Relaxed structures from a DFT study of CH4 adsorbed on bare Si0.5Ge0.5(100), with buckled dimers (p(2×2))

They can include metastable forms and reference structures, such as a clean host or a free molecule. Learned potentials proposed many of the starting structures, and made any amorphous part.

A slab (CGe28H20Si28), relaxed in r2SCAN+rVV10 with the first 32 atoms held:
77
Lattice="11.0667 0 0 0 11.0667 0 0 0 27" pbc="T T F"
H 3.598 0.842 5.015
H 9.121 0.841 5.006
H 4.704 1.916 5.021
H 10.257 1.954 5.036
H 0.807 3.582 5.037
H 6.372 3.599 5.017
H 1.93 4.685 5.029
H 7.483 4.721 5.046
H 9.133 6.326 5.044
H 3.584 6.371 5
H 4.724 7.489 5.036
H 10.237 7.505 5.044
H 0.831 9.102 5.049
H 6.342 9.119 5.042
H 1.928 10.234 5.017
H 7.467 10.225 5.018
Ge 2.767 0 5.959
Ge 8.3 0 5.959
Si 0 2.767 5.959
Ge 5.533 2.767 5.959
Ge 2.767 5.533 5.959
Si 8.3 5.533 5.959
Si 0 8.3 5.959
Si 5.533 8.3 5.959
Si 1.383 1.383 7.343
Ge 6.917 1.383 7.343
Si 4.15 4.15 7.343
Ge 9.683 4.15 7.343
Si 1.383 6.917 7.343
Si 6.917 6.917 7.343
Ge 4.15 9.683 7.343
Ge 9.683 9.683 7.343
Si 2.71 2.83 8.672
Si 0.041 5.524 8.701
Ge 5.545 5.516 8.725
Ge 2.772 8.252 8.739
Si 8.242 8.327 8.686
Si 5.539 11.063 8.717
Ge 0.007 0.031 8.765
Ge 8.348 2.716 8.788
Ge 4.093 1.406 9.98
Ge 9.638 6.911 9.971
Si 1.416 9.674 10.045
Si 1.351 4.147 10.137
Si 6.953 4.136 10.06
Si 9.733 1.381 10.24
Ge 4.186 6.902 10.229
Ge 6.89 9.689 10.175
Ge 5.536 2.77 11.41
Si 8.275 5.541 11.358
Ge 11.05 8.314 11.383
Si 2.764 11.052 11.351
Si 0.041 2.768 11.577
Ge 2.728 5.496 11.623
Si 5.541 8.311 11.64
Ge 8.347 11.055 11.654
Si 1.488 1.329 12.83
Si 4.061 9.746 12.845
Ge 9.618 4.208 12.874
Si 7.021 6.891 12.857
Ge 6.993 1.528 13.04
Ge 4.063 3.992 13.043
Ge 1.455 7.089 13.015
Si 9.649 9.508 12.975
Si 4.862 0.712 13.641
Si 6.183 4.85 13.64
Si 0.646 10.366 13.61
Si 10.394 6.314 13.659
Ge 3.111 2.189 14.522
Ge 7.896 3.336 14.542
Ge 8.664 7.829 14.488
Ge 2.403 8.888 14.498
H 10.675 1.758 15.587
H 9.694 0.316 15.953
C 10.51 0.95 16.299
H 0.356 0.362 16.407
H 10.249 1.375 17.266

A slab (CGe28H20Si28), relaxed in r2SCAN+rVV10 with the first 32 atoms held:
77
Lattice="11.0667 0 0 0 11.0667 0 0 0 27" pbc="T T F"
H 3.598 0.842 5.015
H 9.121 0.841 5.006
H 4.704 1.916 5.021
H 10.257 1.954 5.036
H 0.807 3.582 5.037
H 6.372 3.599 5.017
H 1.93 4.685 5.029
H 7.483 4.721 5.046
H 9.133 6.326 5.044
H 3.584 6.371 5
H 4.724 7.489 5.036
H 10.237 7.505 5.044
H 0.831 9.102 5.049
H 6.342 9.119 5.042
H 1.928 10.234 5.017
H 7.467 10.225 5.018
Ge 2.767 0 5.959
Ge 8.3 0 5.959
Si 0 2.767 5.959
Ge 5.533 2.767 5.959
Ge 2.767 5.533 5.959
Si 8.3 5.533 5.959
Si 0 8.3 5.959
Si 5.533 8.3 5.959
Si 1.383 1.383 7.343
Ge 6.917 1.383 7.343
Si 4.15 4.15 7.343
Ge 9.683 4.15 7.343
Si 1.383 6.917 7.343
Si 6.917 6.917 7.343
Ge 4.15 9.683 7.343
Ge 9.683 9.683 7.343
Si 2.71 2.83 8.672
Si 0.041 5.524 8.701
Ge 5.546 5.516 8.725
Ge 2.772 8.252 8.739
Si 8.242 8.326 8.686
Si 5.539 11.063 8.717
Ge 0.007 0.03 8.765
Ge 8.349 2.716 8.788
Ge 4.093 1.405 9.98
Ge 9.638 6.91 9.971
Si 1.416 9.674 10.045
Si 1.351 4.147 10.137
Si 6.952 4.135 10.06
Si 9.733 1.381 10.24
Ge 4.186 6.902 10.229
Ge 6.89 9.689 10.175
Ge 5.536 2.769 11.41
Si 8.275 5.54 11.358
Ge 11.05 8.313 11.382
Si 2.763 11.051 11.351
Si 0.041 2.768 11.577
Ge 2.728 5.495 11.623
Si 5.541 8.311 11.64
Ge 8.347 11.054 11.654
Si 1.487 1.329 12.831
Si 4.061 9.746 12.845
Ge 9.618 4.207 12.874
Si 7.021 6.89 12.857
Ge 6.993 1.527 13.04
Ge 4.064 3.991 13.043
Ge 1.455 7.088 13.014
Si 9.65 9.507 12.973
Si 4.861 0.711 13.641
Si 6.184 4.849 13.641
Si 0.646 10.366 13.61
Si 10.394 6.313 13.658
Ge 3.111 2.188 14.523
Ge 7.897 3.334 14.542
Ge 8.665 7.829 14.487
Ge 2.402 8.887 14.497
H 10.725 1.713 15.668
H 9.617 0.333 15.878
C 10.461 0.871 16.307
H 0.251 0.202 16.407
H 10.187 1.241 17.293

A slab (CGe28H20Si28), relaxed in r2SCAN+rVV10 with the first 32 atoms held:
77
Lattice="11.0667 0 0 0 11.0667 0 0 0 27" pbc="T T F"
H 3.598 0.842 5.015
H 9.121 0.841 5.006
H 4.704 1.916 5.021
H 10.257 1.954 5.036
H 0.807 3.582 5.037
H 6.372 3.599 5.017
H 1.93 4.685 5.029
H 7.483 4.721 5.046
H 9.133 6.326 5.044
H 3.584 6.371 5
H 4.724 7.489 5.036
H 10.237 7.505 5.044
H 0.831 9.102 5.049
H 6.342 9.119 5.042
H 1.928 10.234 5.017
H 7.467 10.225 5.018
Ge 2.767 0 5.959
Ge 8.3 0 5.959
Si 0 2.767 5.959
Ge 5.533 2.767 5.959
Ge 2.767 5.533 5.959
Si 8.3 5.533 5.959
Si 0 8.3 5.959
Si 5.533 8.3 5.959
Si 1.383 1.383 7.343
Ge 6.917 1.383 7.343
Si 4.15 4.15 7.343
Ge 9.683 4.15 7.343
Si 1.383 6.917 7.343
Si 6.917 6.917 7.343
Ge 4.15 9.683 7.343
Ge 9.683 9.683 7.343
Si 2.71 2.83 8.672
Si 0.041 5.524 8.701
Ge 5.546 5.516 8.725
Ge 2.773 8.252 8.739
Si 8.242 8.326 8.686
Si 5.539 11.063 8.717
Ge 0.007 0.03 8.765
Ge 8.349 2.716 8.788
Ge 4.093 1.405 9.98
Ge 9.637 6.91 9.971
Si 1.416 9.673 10.045
Si 1.351 4.147 10.137
Si 6.952 4.134 10.06
Si 9.733 1.381 10.24
Ge 4.186 6.902 10.229
Ge 6.89 9.689 10.175
Ge 5.535 2.768 11.41
Si 8.275 5.54 11.358
Ge 11.049 8.312 11.382
Si 2.763 11.05 11.351
Si 0.041 2.768 11.577
Ge 2.729 5.495 11.623
Si 5.541 8.311 11.64
Ge 8.347 11.054 11.654
Si 1.488 1.329 12.831
Si 4.061 9.746 12.845
Ge 9.618 4.207 12.874
Si 7.022 6.89 12.857
Ge 6.994 1.527 13.04
Ge 4.064 3.991 13.043
Ge 1.456 7.088 13.014
Si 9.65 9.507 12.973
Si 4.862 0.712 13.641
Si 6.185 4.85 13.641
Si 0.647 10.365 13.609
Si 10.394 6.313 13.658
Ge 3.111 2.189 14.523
Ge 7.898 3.335 14.542
Ge 8.665 7.829 14.487
Ge 2.403 8.887 14.497
H 10.69 1.66 15.645
H 9.581 0.29 15.904
C 10.431 0.837 16.309
H 0.219 0.168 16.42
H 10.168 1.237 17.287

A slab (CGe28H20Si28), relaxed in r2SCAN+rVV10 with the first 32 atoms held:
77
Lattice="11.0667 0 0 0 11.0667 0 0 0 27" pbc="T T F"
H 3.598 0.842 5.015
H 9.121 0.841 5.006
H 4.704 1.916 5.021
H 10.257 1.954 5.036
H 0.807 3.582 5.037
H 6.372 3.599 5.017
H 1.93 4.685 5.029
H 7.483 4.721 5.046
H 9.133 6.326 5.044
H 3.584 6.371 5
H 4.724 7.489 5.036
H 10.237 7.505 5.044
H 0.831 9.102 5.049
H 6.342 9.119 5.042
H 1.928 10.234 5.017
H 7.467 10.225 5.018
Ge 2.767 0 5.959
Ge 8.3 0 5.959
Si 0 2.767 5.959
Ge 5.533 2.767 5.959
Ge 2.767 5.533 5.959
Si 8.3 5.533 5.959
Si 0 8.3 5.959
Si 5.533 8.3 5.959
Si 1.383 1.383 7.343
Ge 6.917 1.383 7.343
Si 4.15 4.15 7.343
Ge 9.683 4.15 7.343
Si 1.383 6.917 7.343
Si 6.917 6.917 7.343
Ge 4.15 9.683 7.343
Ge 9.683 9.683 7.343
Si 2.71 2.829 8.672
Si 0.042 5.525 8.701
Ge 5.545 5.516 8.724
Ge 2.771 8.254 8.741
Si 8.241 8.327 8.686
Si 5.538 11.061 8.717
Ge 0.008 0.029 8.766
Ge 8.35 2.715 8.786
Ge 4.09 1.4 9.979
Ge 9.639 6.913 9.971
Si 1.352 4.148 10.137
Si 6.952 4.133 10.054
Si 1.415 9.673 10.051
Si 9.734 1.38 10.24
Ge 4.185 6.903 10.228
Ge 6.889 9.688 10.176
Si 8.275 5.539 11.349
Ge 5.533 2.766 11.4
Ge 11.05 8.313 11.392
Si 2.761 11.051 11.36
Si 0.042 2.769 11.576
Ge 2.731 5.495 11.623
Si 5.541 8.309 11.641
Ge 8.345 11.054 11.653
Si 1.486 1.337 12.841
Si 7.026 6.885 12.848
Ge 9.617 4.209 12.866
Si 4.063 9.745 12.851
Ge 6.992 1.533 13.032
Ge 4.075 3.989 13.029
Ge 1.458 7.083 13.022
Si 9.642 9.512 12.987
Si 4.864 0.714 13.641
Si 6.19 4.851 13.647
Si 0.644 10.367 13.604
Si 10.393 6.312 13.658
Ge 3.122 2.199 14.524
Ge 7.908 3.329 14.543
Ge 8.656 7.821 14.486
Ge 2.394 8.893 14.495
H 5.191 7.289 15.623
H 4.137 5.924 16.067
H 5.884 5.86 16.434
C 5.008 6.508 16.359
H 4.827 6.967 17.329
